Relaxed structures from a DFT study of the intrinsic stacking fault on (111) in a random zinc-blende In0.75Ga0.25P alloy

They can include metastable forms and reference structures, such as a clean host or a free molecule. Learned potentials proposed many of the starting structures, and made any amorphous part.

The alloy (18 Ga, 54 In and 72 P atoms), relaxed in r2SCAN:
144
Lattice="12.2838 -7.0921 0 0 14.1841 0 -2.0473 1.182 20.0799" pbc="T T T"
Ga 8.203 -4.631 0.444
Ga 6.225 -1.233 0.449
Ga 10.233 -1.186 0.411
In 8.201 2.304 0.441
In -0.012 2.392 0.441
In 4.082 2.353 0.39
In 1.955 5.912 0.394
In 6.151 5.973 0.433
In 0.01 9.374 0.427
In 4.098 9.499 0.428
In 10.244 5.966 0.472
In 2.064 12.937 0.455
P 8.215 -4.677 2.827
P 6.163 -1.188 2.835
P 10.399 -1.108 2.818
P 4.039 2.371 2.935
P 0.051 2.204 3
P 8.197 2.394 2.982
P 1.937 5.96 2.962
P 6.112 5.965 2.966
P 10.34 5.967 3.022
P 0.111 9.357 3.011
P 3.951 9.542 2.986
P 1.91 12.88 3.022
In 10.31 -3.516 3.73
In 4.048 -0.052 3.714
In 8.254 -0.028 3.736
In 10.311 3.539 3.786
In 6.096 3.57 3.807
Ga 0.02 7.084 3.761
In 8.206 7.145 3.783
Ga 1.992 10.613 3.789
In 6.125 10.62 3.763
Ga 0.016 14.134 3.799
In 2.014 3.58 3.863
In 4.034 7.14 3.852
P 4.099 -0.015 6.25
P 0.008 6.968 6.16
P 2.035 10.598 6.158
P -0.004 14.183 6.185
P 10.393 -3.472 6.287
P 8.186 -0.043 6.286
P 10.178 3.55 6.315
P 5.975 3.631 6.35
P 8.091 7.187 6.325
P 6.177 10.467 6.32
P 2.082 3.721 6.414
P 4.193 7.067 6.421
In 10.235 -5.879 7.119
In 10.281 1.141 7.111
In 2.044 1.239 7.075
In 6.137 1.211 7.12
Ga 0.04 4.764 7.082
In 2.022 8.236 7.108
In 0.003 11.796 7.119
In 4.115 11.767 7.074
In 8.23 -2.437 7.155
Ga 4.084 4.812 7.187
In 8.102 4.776 7.152
Ga 6.149 8.237 7.179
P 0.005 4.754 9.471
P 4.127 -2.373 9.613
P 2.036 1.177 9.607
P 4.173 4.854 9.574
P 6.234 8.216 9.587
P 8.226 -2.526 9.696
P 6.186 1.18 9.657
P 10.34 1.232 9.659
P 8.062 4.779 9.695
P 10.139 8.276 9.674
P 1.917 8.372 9.663
P -0.027 11.679 9.681
In -0.038 2.388 10.424
In 4.105 2.431 10.432
Ga 6.133 5.954 10.404
In 4.117 9.419 10.43
Ga 8.176 9.389 10.434
In 6.204 -1.208 10.499
In 10.258 -1.179 10.488
In 8.241 2.383 10.534
In 10.205 5.86 10.515
In 2.02 5.959 10.451
Ga -0.032 9.437 10.527
In 2.035 12.963 10.453
P 6.091 5.904 12.79
P 8.205 9.427 12.819
P 2.084 -1.189 12.975
P 6.329 -1.07 13.043
P 10.236 -1.061 13.044
P -0.037 2.34 12.967
P 4.068 2.424 12.973
P 1.859 6 13.013
P -0.106 9.374 12.95
P 4.093 9.493 12.967
P 8.323 2.309 13.092
P 10.235 5.693 13.061
In 8.17 7.044 13.736
In 6.195 -3.512 13.778
In 10.21 -3.497 13.799
In 4.156 0.027 13.805
Ga 8.283 0.051 13.842
In 6.194 3.545 13.778
Ga -0.09 7.127 13.829
In 4.05 7.091 13.768
In 1.973 10.608 13.809
In -0.016 14.12 13.833
Ga 10.283 3.436 13.856
In 1.979 3.591 13.855
P 8.313 0.078 16.23
P 6.177 -3.499 16.314
P 10.317 -3.503 16.35
P 4.112 0.036 16.334
P 10.368 3.43 16.271
P 6.145 3.567 16.32
P -0.127 7.033 16.25
P 4.07 7.125 16.308
P 8.181 7.088 16.282
P 1.891 3.59 16.399
P 1.948 10.687 16.359
P 0.003 14.009 16.374
In 10.268 -5.928 17.133
Ga 10.252 1.156 17.082
In 8.28 4.688 17.134
Ga -0.054 4.772 17.108
In 1.944 8.262 17.124
Ga -0.026 11.746 17.124
In 4.081 -2.348 17.201
In 8.237 -2.29 17.205
In 2.015 1.152 17.226
In 6.21 1.175 17.186
In 4.047 4.738 17.157
In 6.145 8.31 17.193
P 10.081 1.099 19.505
P -0.019 4.732 19.511
P -0.023 11.776 19.517
P 10.273 -5.897 19.665
P 4.121 4.748 19.688
P 8.2 4.742 19.69
P 2.001 8.287 19.667
P 6.158 8.474 19.742
P 4.2 -2.31 19.767
P 8.102 -2.279 19.773
P 6.167 1.043 19.757
P 2.197 1.069 19.774

The alloy (18 Ga, 54 In and 72 P atoms), relaxed in r2SCAN:
144
Lattice="12.2838 -7.0921 0 0 14.1841 0 0 -2.364 20.0806" pbc="T T T"
Ga 12.267 -4.732 0.415
In 6.18 -1.217 0.426
In 10.271 -1.216 0.402
In 3.999 2.397 0.432
In 8.223 2.421 0.416
In 2.002 5.851 0.43
Ga 10.254 5.995 0.445
In 4.089 9.429 0.446
In 0.026 9.488 0.388
In 2.004 12.97 0.448
Ga 8.265 -4.778 0.453
In 6.17 5.951 0.48
P 8.21 -4.737 2.838
P 0.158 2.429 2.822
P 10.258 5.948 2.827
P 10.262 -1.144 2.95
P 2.085 -1.368 3.005
P 6.115 -1.185 2.963
P 3.982 2.427 2.992
P 8.165 2.413 2.954
P 2.137 5.817 3.012
P 6.006 5.994 3.025
P 3.952 9.352 3.016
P 0.116 9.5 2.958
In 6.099 -3.607 3.729
In 10.301 -3.565 3.723
In 0.068 0.019 3.73
In 4.062 0.023 3.839
In 8.169 0.024 3.812
Ga 2.055 3.543 3.769
In 10.269 3.58 3.762
In 0.07 7.096 3.794
Ga 4.03 7.076 3.774
In 8.182 7.075 3.778
Ga 2.053 10.575 3.805
In 6.093 3.587 3.866
P 4.079 7.056 6.149
P 2.049 3.425 6.165
P 2.034 10.627 6.188
P 6.146 -3.568 6.262
P 10.23 -3.582 6.277
P 12.222 0.009 6.32
P 0.155 0.073 6.286
P 10.143 3.634 6.309
P 8.228 6.923 6.331
P 8.029 0.082 6.353
P 4.127 0.17 6.399
P 6.244 3.515 6.429
In 4.086 -2.309 7.069
In 8.183 -2.337 7.128
Ga 2.088 1.216 7.076
In 0.038 4.69 7.113
In 4.069 4.693 7.1
In 12.277 4.758 7.115
In 2.051 8.245 7.126
In 6.159 8.215 7.083
In 10.279 -5.974 7.155
In 10.148 1.232 7.161
Ga 6.13 1.257 7.183
Ga 8.202 4.688 7.172
P 2.052 1.211 9.465
P 4.083 -2.368 9.603
P 6.22 1.305 9.573
P 8.283 4.673 9.579
P 6.171 8.27 9.623
P 10.272 -6.064 9.696
P 8.23 -2.365 9.666
P 10.107 1.233 9.701
P 12.185 4.734 9.669
P 0.099 4.781 9.662
P 3.963 4.833 9.656
P 2.019 8.134 9.686
In 2.01 -1.156 10.415
In 6.148 -1.116 10.442
In 4.068 2.418 10.439
Ga 8.179 2.413 10.399
Ga 10.222 5.848 10.425
In 6.165 5.873 10.426
In 8.25 -4.752 10.514
In 10.286 -1.164 10.546
In 12.25 2.318 10.511
In 0.022 2.369 10.488
Ga 2.013 5.89 10.529
In 4.077 9.421 10.462
P 8.143 2.368 12.781
P 10.254 5.883 12.807
P 2.019 -1.21 12.957
P 6.117 -1.127 12.986
P 0.004 2.477 13.045
P 3.913 2.461 13.001
P 1.937 5.822 12.953
P 6.143 5.947 12.962
P 4.118 9.451 12.986
P 8.378 -4.62 13.062
P 10.369 -1.243 13.106
P 12.279 2.145 13.053
In 10.224 3.505 13.727
In 12.264 -7.056 13.785
In 6.195 -3.529 13.821
In 8.243 0.014 13.769
In 4.026 0.058 13.846
In 6.103 3.548 13.768
Ga 1.962 3.573 13.827
In 4.017 7.057 13.801
In 8.245 7.117 13.782
In 2.012 10.579 13.843
Ga 10.341 -3.505 13.863
Ga 0.044 6.985 13.86
P 1.927 3.476 16.248
P 10.383 -3.478 16.256
P 0.087 0.021 16.333
P 8.193 0.065 16.308
P 6.126 3.586 16.307
P 10.244 3.565 16.271
P 0.13 6.994 16.274
P 3.989 7.132 16.348
P 8.23 7.116 16.319
P 6.144 -3.522 16.353
P 3.928 0.074 16.388
P 2.015 10.48 16.386
In 8.258 -2.339 17.106
Ga 1.967 1.216 17.124
In 10.33 1.181 17.141
Ga 0.051 4.721 17.081
In 3.994 4.707 17.119
Ga 2.032 8.213 17.117
In 10.3 -5.875 17.201
In 4.034 -2.363 17.18
In 6.082 1.206 17.168
In 8.206 4.741 17.218
In 6.13 8.256 17.195
In 0.01 11.817 17.222
P 1.876 1.116 19.54
P 0.002 4.742 19.5
P 2.078 8.272 19.505
P 8.227 -2.343 19.648
P 4.083 -2.378 19.715
P 6.108 1.204 19.703
P 10.27 1.378 19.702
P 4.074 4.683 19.658
P 10.248 -6.037 19.767
P 8.3 4.78 19.779
P 12.192 4.801 19.787
P 6.291 8.155 19.752

The alloy (18 Ga, 54 In and 72 P atoms), relaxed in r2SCAN:
144
Lattice="12.2838 -7.0921 0 0 14.1841 0 2.0473 1.182 20.0801" pbc="T T T"
Ga 12.311 -4.62 0.393
Ga 10.34 -1.215 0.398
In 8.23 2.325 0.421
In 12.301 2.282 0.371
Ga 1.989 5.881 0.378
In 10.254 5.96 0.43
In 2.045 13.028 0.431
In 8.222 -4.685 0.475
In 6.178 -1.212 0.488
In 4.024 2.39 0.452
In 6.076 5.92 0.473
In 4.051 9.404 0.459
P 12.318 -4.678 2.787
P 10.271 -1.181 2.795
P 2.175 5.962 2.797
P 12.304 2.379 2.926
P 6.016 -1.285 3.047
P 4.119 2.205 3.009
P 8.157 2.361 2.959
P 6.04 5.971 3.021
P 10.21 5.953 2.965
P 4.188 9.369 3.034
P 8.062 9.541 3.023
P 2.152 13.042 2.991
In 10.243 -3.552 3.749
In 8.168 -0.058 3.729
In 12.343 -0.027 3.733
In 2.101 3.573 3.747
Ga 4.089 7.081 3.749
Ga 4.099 -0.051 3.796
In 10.22 3.559 3.806
In 12.309 7.144 3.757
In 2.103 10.63 3.795
Ga 6.088 10.621 3.791
In 6.108 3.567 3.853
In 8.148 7.139 3.881
P 4.082 -0.005 6.183
P 4.089 6.965 6.153
P 6.13 10.6 6.161
P 10.28 -3.712 6.312
P 8.203 -0.021 6.263
P 12.275 -0.038 6.284
P 2.197 3.619 6.297
P 10.079 3.629 6.349
P 12.187 7.19 6.307
P 1.979 10.643 6.321
P 6.177 3.713 6.41
P 8.293 7.066 6.44
In 8.214 -2.424 7.081
In 2.041 1.21 7.121
In 6.137 1.231 7.07
In 10.233 1.214 7.134
Ga 4.135 4.761 7.077
In 2.085 8.233 7.112
In 6.109 8.233 7.098
In 4.094 11.793 7.118
In 12.321 -2.43 7.161
Ga 8.181 4.805 7.184
In 12.193 4.786 7.157
Ga 10.251 8.242 7.177
P 4.095 4.751 9.465
P 8.221 -2.372 9.621
P 6.128 1.171 9.603
P 8.268 4.852 9.572
P 10.331 8.22 9.587
P 12.317 -2.523 9.7
P 1.947 1.181 9.676
P 10.276 1.182 9.67
P 12.152 4.782 9.699
P 2.142 8.324 9.659
P 6.008 8.374 9.655
P 4.064 11.677 9.681
Ga 12.272 -4.792 10.437
In 4.057 2.385 10.418
In 8.19 2.432 10.435
In 6.111 5.959 10.434
Ga 10.226 5.959 10.406
In 8.21 9.418 10.43
In 6.125 -1.224 10.461
In 10.298 -1.207 10.511
In 12.334 2.386 10.543
In 2.068 5.913 10.485
Ga 4.058 9.433 10.522
In 2.014 12.949 10.518
P 12.31 -4.751 12.821
P 10.192 5.914 12.792
P 3.985 9.367 12.944
P 6.177 -1.189 12.987
P 4.067 2.333 12.962
P 8.154 2.431 12.976
P 2.05 6.029 13.04
P 5.952 6.006 12.993
P 8.194 9.497 12.97
P 10.432 -1.067 13.056
P 12.419 2.314 13.102
P 2.047 12.776 13.063
In 12.278 7.051 13.736
In 10.3 -3.511 13.786
In 4.069 -0.067 13.842
In 8.254 0.033 13.804
In 2.039 3.595 13.794
In 10.282 3.551 13.772
Ga 4.006 7.121 13.824
In 8.139 7.091 13.759
In 6.06 10.599 13.799
Ga 12.391 0.056 13.852
In 6.065 3.61 13.854
Ga 2.1 10.521 13.871
P 12.433 0.084 16.243
P 3.971 7.024 16.245
P 10.282 -3.502 16.325
P 8.209 0.047 16.333
P 2.152 3.595 16.344
P 10.225 3.576 16.312
P 8.143 7.117 16.297
P 12.296 7.102 16.282
P 2.189 10.513 16.292
P 6.018 10.668 16.347
P 4.074 -0.169 16.385
P 5.968 3.625 16.398
In 8.151 -2.359 17.136
In 12.372 4.691 17.096
Ga 2.099 8.234 17.122
In 6.026 8.249 17.137
Ga 4.073 11.754 17.149
In 12.361 -2.294 17.19
In 2.078 1.197 17.187
In 6.094 1.182 17.16
In 10.323 1.182 17.168
In 8.13 4.741 17.174
Ga 4.031 4.792 17.167
In 10.225 8.285 17.156
P 12.321 4.747 19.64
P 3.994 4.813 19.613
P 2.064 8.137 19.575
P 4.08 11.824 19.551
P 8.17 -2.4 19.674
P 10.404 1.067 19.729
P 6.181 1.193 19.686
P 2.059 1.379 19.732
P 8.183 4.709 19.709
P 5.976 8.18 19.684
P 10.199 8.296 19.694
P 12.391 -2.298 19.753

The alloy (18 Ga, 54 In and 72 P atoms), relaxed in r2SCAN:
144
Lattice="12.2838 -7.0921 0 0 14.1841 0 0 -2.364 20.0805" pbc="T T T"
Ga 10.239 -5.848 0.446
In 4.076 -2.382 0.434
Ga 8.245 -2.395 0.44
Ga 12.279 -2.384 0.366
In 6.163 1.144 0.416
In 10.273 1.086 0.378
In 1.979 1.288 0.391
In 8.224 4.746 0.397
In 2.033 8.251 0.399
In 0.022 11.822 0.433
In 4.014 4.729 0.467
In 6.185 8.285 0.458
P 10.232 -5.946 2.834
P 8.179 -2.39 2.824
P 0.14 4.688 2.796
P 10.276 1.148 2.926
P 6.121 1.205 2.949
P 2.069 1.374 2.939
P 8.19 4.689 2.928
P 3.953 -2.386 2.999
P 3.971 4.808 3.041
P 6.02 8.165 3.001
P 2.154 8.35 2.977
P 0.149 11.757 2.99
In 6.093 -3.576 3.733
In 10.296 -3.546 3.687
In 0.081 7.067 3.743
In 0.064 0.028 3.755
In 4.055 0.047 3.832
In 8.175 -0.013 3.776
In 10.276 3.54 3.793
Ga 2.044 3.591 3.761
Ga 4.037 7.097 3.765
In 8.179 7.054 3.799
Ga 2.067 10.601 3.799
In 6.099 3.583 3.858
P 4.09 7.067 6.149
P 2.053 3.442 6.168
P 2.035 10.631 6.193
P 10.234 -3.566 6.256
P 6.147 -3.542 6.272
P 12.228 -0.009 6.284
P 0.159 0.066 6.31
P 8.028 0.074 6.328
P 10.14 3.617 6.339
P 4.12 0.181 6.398
P 6.248 3.523 6.429
P 8.228 6.923 6.354
In 10.281 -5.96 7.148
In 4.08 -2.298 7.078
In 8.193 -2.331 7.135
Ga 2.086 1.228 7.08
In 0.04 4.691 7.121
In 4.074 4.704 7.103
In 12.275 4.749 7.132
In 2.047 8.241 7.111
In 6.162 8.235 7.084
In 10.154 1.206 7.151
Ga 6.133 1.259 7.167
Ga 8.203 4.686 7.19
P 2.054 1.213 9.469
P 4.076 -2.366 9.61
P 6.224 1.304 9.558
P 8.283 4.67 9.595
P 6.171 8.273 9.625
P 10.273 -6.062 9.692
P 8.233 -2.365 9.67
P 10.109 1.222 9.694
P 12.183 4.729 9.684
P 0.099 4.78 9.667
P 3.97 4.834 9.659
P 2.015 8.131 9.672
In 2.005 -1.152 10.426
In 6.146 -1.113 10.432
In 4.075 2.417 10.434
Ga 8.182 2.404 10.397
In 6.167 5.879 10.436
Ga 10.223 5.851 10.434
In 8.252 -4.753 10.514
In 12.249 2.308 10.513
In 0.023 2.368 10.491
Ga 2.017 5.892 10.523
In 4.071 9.42 10.457
In 10.287 -1.166 10.555
P 8.143 2.357 12.781
P 10.254 5.89 12.82
P 1.946 5.828 12.944
P 2.01 -1.206 12.969
P 6.108 -1.118 12.973
P 0.005 2.482 13.046
P 3.916 2.464 12.994
P 6.147 5.954 12.975
P 4.114 9.453 12.981
P 8.379 -4.611 13.059
P 10.369 -1.241 13.112
P 12.28 2.135 13.056
In 10.224 3.5 13.72
In 12.26 -7.045 13.807
In 6.191 -3.519 13.8
In 8.234 0.002 13.779
In 4.02 0.063 13.847
In 6.106 3.547 13.763
Ga 1.967 3.582 13.813
In 4.02 7.064 13.812
In 8.248 7.131 13.794
In 2.01 10.577 13.844
Ga 10.342 -3.501 13.863
Ga 0.052 6.972 13.864
P 1.939 3.488 16.228
P 6.134 -3.51 16.327
P 10.382 -3.48 16.256
P 8.177 0.022 16.321
P 10.238 3.534 16.263
P 6.13 3.573 16.303
P 0.142 6.959 16.281
P 8.231 7.139 16.334
P 0.083 0.04 16.359
P 3.921 0.074 16.39
P 3.992 7.137 16.364
P 2.007 10.47 16.389
In 8.252 -2.381 17.138
In 10.33 1.131 17.096
Ga 1.979 1.25 17.114
Ga 0.056 4.683 17.102
In 4.007 4.707 17.114
Ga 2.022 8.203 17.127
In 10.297 -5.852 17.234
In 4.026 -2.366 17.166
In 6.078 1.193 17.166
In 8.209 4.749 17.177
In 12.281 4.723 17.19
In 6.124 8.288 17.192
P 1.918 1.289 19.516
P 0.024 4.571 19.529
P 2.038 8.251 19.509
P 10.268 1.128 19.637
P 4.128 4.731 19.646
P 6.266 -5.842 19.744
P 8.205 -2.531 19.685
P 4.038 -2.344 19.692
P 6.118 1.192 19.695
P 8.324 4.817 19.718
P 12.151 4.802 19.735
P 10.25 -5.898 19.807

The alloy (18 Ga, 54 In and 72 P atoms), relaxed in r2SCAN:
144
Lattice="12.2838 -7.0921 0 0 14.1841 0 2.0473 1.182 20.0816" pbc="T T T"
Ga 12.244 -2.385 0.346
Ga 10.227 -5.844 0.416
In 10.273 1.086 0.381
In 1.99 1.25 0.424
In 4.037 4.746 0.402
In 12.278 4.742 0.395
In 8.22 4.76 0.411
In 2.037 8.221 0.375
In 4.117 11.813 0.436
Ga 8.217 -2.418 0.462
In 6.14 1.134 0.476
In 6.183 8.313 0.499
P 12.295 -2.396 2.761
P 10.229 8.247 2.793
P 8.073 -2.47 2.861
P 10.246 1.149 2.928
P 12.321 4.703 2.939
P 8.17 4.756 2.948
P 4.11 4.894 2.95
P 2.17 8.222 2.946
P 2.183 1.143 2.982
P 6.021 1.163 3.031
P 4.202 11.889 3.006
P 6.028 8.354 3.061
In 10.226 -3.58 3.711
In 8.147 -0.062 3.735
Ga 6.112 10.652 3.745
Ga 4.109 -0.026 3.787
In 12.337 -0.044 3.758
In 10.222 3.548 3.799
In 2.094 3.581 3.771
In 6.109 3.596 3.846
Ga 4.105 7.116 3.783
In 8.173 7.143 3.836
In 12.299 7.113 3.754
In 2.122 10.63 3.786
P 6.155 10.623 6.134
P 4.076 -0.001 6.184
P 4.117 6.981 6.186
P 10.275 -3.717 6.29
P 8.19 -0.014 6.275
P 12.28 -0.04 6.31
P 2.202 3.62 6.321
P 10.076 3.623 6.346
P 12.178 7.174 6.308
P 1.991 10.639 6.318
P 6.173 3.728 6.409
P 8.31 7.073 6.41
In 8.226 -2.415 7.086
In 2.031 1.204 7.121
In 6.126 1.244 7.072
In 10.229 1.212 7.138
Ga 4.138 4.771 7.095
In 2.097 8.233 7.124
In 6.14 8.258 7.092
In 4.109 11.794 7.107
In 12.315 -2.437 7.163
Ga 8.184 4.814 7.171
In 12.198 4.77 7.155
Ga 10.253 8.243 7.174
P 4.1 4.756 9.48
P 8.227 -2.369 9.625
P 6.125 1.182 9.605
P 8.271 4.859 9.56
P 10.332 8.222 9.584
P 12.316 -2.524 9.703
P 1.946 1.18 9.677
P 10.277 1.186 9.674
P 12.157 4.776 9.696
P 2.149 8.327 9.67
P 6.021 8.383 9.65
P 4.071 11.679 9.67
Ga 12.271 -4.794 10.438
In 4.052 2.387 10.428
In 8.19 2.44 10.431
In 6.12 5.969 10.434
Ga 10.23 5.957 10.396
In 8.217 9.421 10.437
In 6.126 -1.217 10.452
In 10.3 -1.203 10.516
In 2.067 5.914 10.494
Ga 4.068 9.438 10.521
In 2.019 12.947 10.512
In 12.336 2.385 10.55
P 12.302 -4.756 12.821
P 10.19 5.9 12.78
P 3.992 9.37 12.945
P 6.165 -1.183 12.977
P 4.054 2.335 12.973
P 8.148 2.429 12.972
P 5.959 6.009 12.994
P 8.19 9.493 12.975
P 10.425 -1.068 13.06
P 12.418 2.306 13.11
P 2.047 6.028 13.05
P 2.044 12.772 13.056
In 12.269 7.041 13.725
In 10.294 -3.513 13.783
In 4.059 -0.068 13.847
In 8.241 0.03 13.798
In 10.279 3.542 13.773
In 2.023 3.593 13.807
Ga 4.012 7.124 13.82
In 8.153 7.086 13.762
In 6.064 10.612 13.804
Ga 12.383 0.048 13.865
In 6.061 3.61 13.85
Ga 2.102 10.52 13.867
P 3.988 7.033 16.239
P 10.278 -3.506 16.318
P 8.186 0.04 16.325
P 12.421 0.074 16.259
P 10.226 3.556 16.315
P 8.18 7.107 16.301
P 12.283 7.084 16.268
P 2.193 10.512 16.287
P 4.057 -0.168 16.393
P 2.127 3.595 16.359
P 5.967 3.625 16.395
P 6.035 10.692 16.353
In 12.371 4.676 17.089
Ga 4.023 4.791 17.137
Ga 2.1 8.233 17.095
In 6.065 8.263 17.094
In 8.173 -2.352 17.166
In 12.332 -2.301 17.223
In 2.047 1.186 17.179
In 6.077 1.183 17.155
In 10.293 1.163 17.172
In 8.136 4.725 17.17
In 10.247 8.295 17.179
Ga 4.074 11.753 17.151
P 2.062 8.114 19.514
P 4.095 11.8 19.544
P 12.293 4.669 19.627
P 3.957 4.817 19.551
P 6.199 8.298 19.621
P 14.195 -5.822 19.719
P 8.315 -2.303 19.71
P 10.237 1.008 19.731
P 6.091 1.2 19.677
P 8.183 4.715 19.7
P 10.351 8.37 19.721
P 12.271 -2.351 19.791

The alloy (18 Ga, 54 In and 72 P atoms), relaxed in r2SCAN:
144
Lattice="12.2838 -7.0921 0 0 14.1841 0 -2.0473 1.182 20.0772" pbc="T T T"
Ga 8.249 -2.403 0.447
In 6.174 1.137 0.434
In 10.3 1.079 0.409
In 1.946 1.268 0.433
In 4.024 4.731 0.383
Ga -0.026 4.757 0.353
In 8.231 4.753 0.428
In 1.993 8.251 0.419
In 6.198 8.304 0.402
In 0.023 11.849 0.444
In 4.084 11.782 0.417
Ga 10.269 -5.85 0.471
P 8.187 -2.414 2.836
P 0.036 4.907 2.771
P 10.372 -5.964 2.874
P 4.053 4.748 2.924
P 6.129 8.228 2.929
P 6.14 1.148 2.972
P 10.382 1.118 2.969
P 1.914 1.191 2.997
P 8.221 4.699 2.968
P 1.923 8.355 3.006
P 3.963 11.702 2.975
P 0.129 11.894 3.008
In 10.33 -3.521 3.693
Ga 0.031 7.091 3.749
In 4.022 -0.046 3.75
In 8.248 -0.042 3.769
In 10.325 3.539 3.776
In 1.985 3.616 3.82
In 6.107 3.555 3.805
In 4.037 7.123 3.844
In 8.236 7.108 3.778
Ga 2.002 10.631 3.78
In 6.123 10.594 3.789
Ga 0.01 14.173 3.751
P 0.029 6.957 6.159
P 2.043 10.601 6.16
P -0.025 14.185 6.156
P 10.41 -3.478 6.265
P 4.08 -0.01 6.288
P 8.184 -0.036 6.32
P 10.179 3.542 6.311
P 8.099 7.175 6.327
P 6.178 10.47 6.347
P 5.973 3.629 6.351
P 2.068 3.729 6.387
P 4.202 7.066 6.418
In 10.232 -5.877 7.121
In 10.297 1.134 7.108
In 2.015 1.25 7.066
In 6.127 1.214 7.139
Ga 0.04 4.761 7.088
In 2.032 8.237 7.108
In 0.003 11.8 7.104
In 4.113 11.77 7.098
In 8.245 -2.441 7.151
Ga 4.077 4.81 7.173
In 8.104 4.766 7.156
Ga 6.156 8.233 7.179
P 0.003 4.754 9.474
P 4.124 -2.371 9.635
P 2.023 1.184 9.601
P 4.168 4.852 9.562
P 6.234 8.213 9.588
P 8.229 -2.526 9.694
P 6.178 1.183 9.674
P 10.343 1.234 9.658
P 8.059 4.773 9.698
P 10.138 8.278 9.675
P 1.922 8.376 9.662
P -0.027 11.683 9.668
In -0.043 2.391 10.433
In 4.092 2.435 10.434
In 2.022 5.962 10.442
Ga 6.129 5.95 10.399
In 4.121 9.417 10.44
Ga 8.175 9.39 10.434
In 6.207 -1.209 10.509
In 10.258 -1.177 10.489
In 8.242 2.379 10.542
In 10.205 5.858 10.506
Ga -0.029 9.44 10.52
In 2.026 12.971 10.456
P 6.092 5.9 12.783
P 8.209 9.426 12.818
P -0.101 9.373 12.942
P 2.074 -1.183 12.98
P 10.241 -1.064 13.043
P -0.035 2.337 12.975
P 4.059 2.431 12.976
P 10.239 5.683 13.049
P 1.871 6.006 13.002
P 4.1 9.494 12.978
P 6.331 -1.07 13.056
P 8.326 2.301 13.101
In 8.176 7.036 13.717
In 6.204 -3.513 13.789
In 10.212 -3.499 13.799
In 4.148 0.033 13.803
In 6.193 3.543 13.774
Ga -0.079 7.125 13.814
In 4.059 7.092 13.777
In 1.972 10.611 13.806
In -0.031 14.12 13.848
Ga 8.292 0.042 13.858
Ga 10.288 3.429 13.855
In 1.971 3.607 13.861
P 8.33 0.065 16.249
P -0.11 7.033 16.229
P 6.185 -3.501 16.328
P 10.314 -3.501 16.35
P 4.085 0.058 16.332
P 10.375 3.423 16.27
P 6.14 3.567 16.317
P 4.08 7.128 16.32
P 8.189 7.072 16.258
P 1.872 3.627 16.406
P 1.94 10.695 16.356
P -0.035 14.02 16.392
Ga 10.288 1.146 17.072
In 8.284 4.676 17.116
Ga -0.08 4.792 17.128
In 1.949 8.269 17.113
Ga -0.032 11.752 17.13
In 4.079 -2.336 17.164
In 8.247 -2.306 17.236
In 1.974 1.189 17.192
In 6.211 1.169 17.153
In 4.045 4.737 17.161
In 6.173 8.296 17.183
In 10.231 8.272 17.163
P 10.256 1.039 19.483
P -0.154 4.824 19.538
P -0.02 11.796 19.514
P 2.061 8.306 19.646
P 4.23 -2.28 19.708
P 6.176 1.016 19.705
P 1.982 1.206 19.724
P 4.097 4.728 19.686
P 8.226 4.671 19.663
P 10.098 8.349 19.699
P 6.301 8.365 19.725
P 8.207 -2.354 19.812
